Relaxed structures from a DFT study of gaseous SiH3(SH); name: (sulfanyl)silane

They can include metastable forms and fragments. An ion may have rearranged or come apart. Learned potentials proposed many of the starting structures.

The neutral form of SiH3(SH) (4 H, 1 S and 1 Si atoms, singlet), relaxed in ωB97X-D3(BJ):
6
pbc="F F F"
Si 0.286 0.445 -0.013
H -0.036 1.726 -0.679
H 0.447 0.656 1.444
H 1.547 -0.109 -0.559
S -1.369 -0.835 -0.432
H -0.874 -1.883 0.239

The cation of SiH3(SH) (4 H, 1 S and 1 Si atoms, charge +1, doublet), relaxed in ωB97X-D3(BJ):
6
pbc="F F F"
Si 0.434 0.52 -0.047
H 0.138 1.705 -0.86
H 0.393 0.685 1.416
H 1.472 -0.395 -0.555
S -1.416 -0.746 -0.373
H -1.022 -1.769 0.419

The anion of SiH3(SH) (4 H, 1 S and 1 Si atoms, charge -1, doublet), relaxed in ωB97X-D3(BJ):
6
pbc="F F F"
Si 0.25 0.466 0.245
H -0.637 1.497 -0.399
H 1.017 1.415 1.225
H 1.354 0.235 -0.753
S -1.276 -1.331 -0.533
H -0.708 -2.283 0.215
